Relaxed surfaces of YSe2MgNaTe (R3m)

Miller indices refer to the conventional cell with roughly a = 4.2 Å, c = 32.4 Å. A slab's termination, or an adsorbate's site, needn't be the most stable one. Unless it was free, the lattice is the bulk crystal's, which may come from another functional.

A (0001) slab (2 Mg, 2 Na, 4 Se, 2 Te and 2 Y atoms), relaxed in r2SCAN with the first 4 atoms held:
12
Lattice="4.2367 0 0 0 7.3382 0 0 0 26.1031" pbc="T T F"
Y 0 2.446 11.537
Y 2.118 6.115 11.537
Se 0 0 13.023
Se 2.118 3.669 13.023
Na 0 7.289 8.161
Te 2.118 1.286 9.674
Te 0 4.837 9.704
Mg 2.118 3.75 15.563
Mg 0 7.277 15.615
Se 2.118 1.259 16.519
Se 0 4.876 16.54
Na 0 2.463 17.936

A (11-20) slab (5 Mg, 5 Na, 10 Se, 5 Te and 5 Y atoms), relaxed in r2SCAN:
30
Lattice="7.3382 0 0 2.4461 10.8031 0 0 0 23.7734" pbc="T T F"
Te 4.871 9.123 7.343
Se 5.107 1.431 7.568
Se 2.386 5.015 7.745
Na 7.329 6.846 7.727
Y 0.111 0.028 7.908
Mg 4.466 3.759 8.216
Na 3.749 6.99 9.513
Y 6.17 10.763 9.616
Te 8.596 8.917 9.742
Se 1.319 1.518 9.843
Mg 1.211 4.135 9.778
Se 6.075 5.005 9.788
Se 4.894 1.453 11.887
Mg 4.835 4.058 11.887
Se 2.419 5.021 11.887
Na 7.303 6.873 11.887
Te 4.946 8.977 11.887
Y 2.483 10.801 11.887
Se 1.319 1.518 13.931
Mg 1.211 4.135 13.995
Se 6.075 5.005 13.986
Te 8.596 8.917 14.032
Y 6.17 10.763 14.158
Na 3.749 6.99 14.26
Mg 4.466 3.759 15.557
Y 0.111 0.028 15.866
Se 2.386 5.015 16.029
Na 7.329 6.846 16.046
Se 5.107 1.431 16.205
Te 4.871 9.123 16.431

A (0001) slab (1 Mg, 1 Na, 2 Se, 1 Te and 1 Y atoms), relaxed in r2SCAN with the first 3 atoms held:
6
Lattice="4.2367 0 0 -2.1183 3.6691 0 0 0 24.0639" pbc="T T F"
Se 0 2.446 10.984
Mg 0 2.446 13.554
Se 0 0 14.492
Te 0 0 7.593
Y 2.118 1.223 9.415
Na 2.118 1.223 16.2

A (01-18) slab (5 Mg, 5 Na, 10 Se, 5 Te and 5 Y atoms), relaxed in r2SCAN with the first 10 atoms held:
30
Lattice="4.2367 0 0 0 14.5752 0 0 0 27.449" pbc="T T F"
Y 0 9.44 11.549
Se 2.118 11.363 11.641
Se 0 0.209 13.089
Mg 2.118 13.268 13.366
Na 2.118 2.454 13.472
Te 0 4.787 13.935
Y 2.118 6.977 14.269
Se 0 8.9 14.36
Se 2.118 12.321 15.809
Mg 0 10.805 16.085
Se 0 5.12 7.819
Na 2.118 7.419 8.042
Mg 2.118 3.892 8.321
Te 0 9.847 8.409
Se 0 13.828 8.731
Y 2.118 12.027 8.952
Se 2.118 2.543 10.459
Mg 0 0.995 10.586
Na 0 4.861 10.83
Te 2.118 7.271 11.221
Na 0 14.498 16.401
Te 2.118 2.26 16.558
Y 0 4.413 17.07
Se 2.118 6.379 17.092
Mg 2.118 8.576 18.218
Se 0 9.92 18.529
Na 2.118 12.294 18.954
Y 2.118 1.93 19.519
Te 0 14.339 19.721
Se 0 3.793 19.765

A (01-15) slab (5 Mg, 5 Na, 10 Se, 5 Te and 5 Y atoms), relaxed in r2SCAN with the first 8 atoms held:
30
Lattice="4.2367 0 0 2.1183 12.4138 0 0 0 29.3382" pbc="T T F"
Mg 2.118 11.117 12.109
Se 4.237 7.073 14.036
Y 2.118 5.177 14.368
Te 4.237 2.966 14.522
Na 2.118 0.589 14.582
Se 2.118 10.728 14.7
Mg 4.237 9.31 15.302
Se 2.118 5.265 17.229
Se 4.237 10.642 7.696
Te 4.237 6.658 8.046
Na 2.118 4 8.18
Y 2.118 8.956 8.184
Se 4.237 1.92 8.487
Mg 2.118 0.516 8.87
Se 2.118 8.811 10.987
Y 4.237 6.905 11.061
Na 4.237 2.273 11.272
Te 2.118 4.713 11.407
Se 2.118 0.084 11.634
Y 4.237 3.353 17.459
Te 2.118 1.115 17.703
Na 2.118 11.201 17.699
Se 4.237 8.996 17.916
Mg 2.118 7.59 18.313
Se 4.237 3.333 20.494
Y 2.118 1.369 20.609
Mg 4.237 5.807 20.745
Se 2.118 7.18 20.914
Na 4.237 9.568 20.879
Te 2.118 11.815 21.349

A (0 1 -1 11) slab (10 Mg, 10 Na, 20 Se, 10 Te and 10 Y atoms), relaxed in r2SCAN with the first 24 atoms held:
60
Lattice="8.4734 0 0 2.1183 17.2539 0 0 0 26.7865" pbc="T T F"
Y 2.118 5.805 11.447
Y 6.355 5.805 11.447
Mg 2.118 12.16 11.546
Mg 6.355 12.16 11.546
Se 4.237 13.701 11.512
Se 8.473 13.701 11.512
Se 4.237 7.69 11.84
Se 8.473 7.69 11.84
Na 2.118 15.857 12.245
Na 6.355 15.857 12.245
Te 2.118 0.834 13.069
Te 6.355 0.834 13.069
Y 4.237 2.945 13.744
Y 8.473 2.945 13.744
Mg 4.237 9.299 13.844
Mg 8.473 9.299 13.844
Se 2.118 10.84 13.809
Se 6.355 10.84 13.809
Se 2.118 4.829 14.137
Se 6.355 4.829 14.137
Na 4.237 12.996 14.542
Na 8.473 12.996 14.542
Te 2.118 15.227 15.366
Te 6.355 15.227 15.366
Na 8.473 4.952 7.878
Te 2.163 6.864 8.46
Te 6.31 6.864 8.46
Se 6.355 16.545 9.233
Se 2.118 16.569 9.239
Y 8.473 8.879 9.345
Y 4.237 8.911 9.355
Se 2.112 10.72 9.451
Se 6.361 10.719 9.452
Mg 4.23 15.264 9.548
Mg 8.48 15.263 9.548
Na 2.174 1.407 10.003
Na 6.3 1.407 10.003
Te 4.237 3.735 10.749
Te 8.474 3.694 10.715
Mg 2.076 6.602 16.029
Mg 6.381 6.601 16.031
Se 4.23 8.071 16.119
Se 8.465 8.091 16.096
Y 2.107 0.019 16.176
Y 6.366 0.021 16.179
Se 4.236 1.933 16.441
Se 8.473 2.012 16.473
Na 2.069 10.393 16.781
Na 6.395 10.393 16.779
Mg 4.22 4.006 17.768
Mg 8.456 4.119 17.835
Te 8.471 12.239 18.04
Te 4.236 12.193 18.069
Y 2.12 14.388 18.213
Y 6.352 14.392 18.209
Se 2.149 5.323 18.317
Se 6.29 5.323 18.319
Se 4.233 16.207 18.729
Se 8.475 16.207 18.73
Na 4.219 7.319 18.898
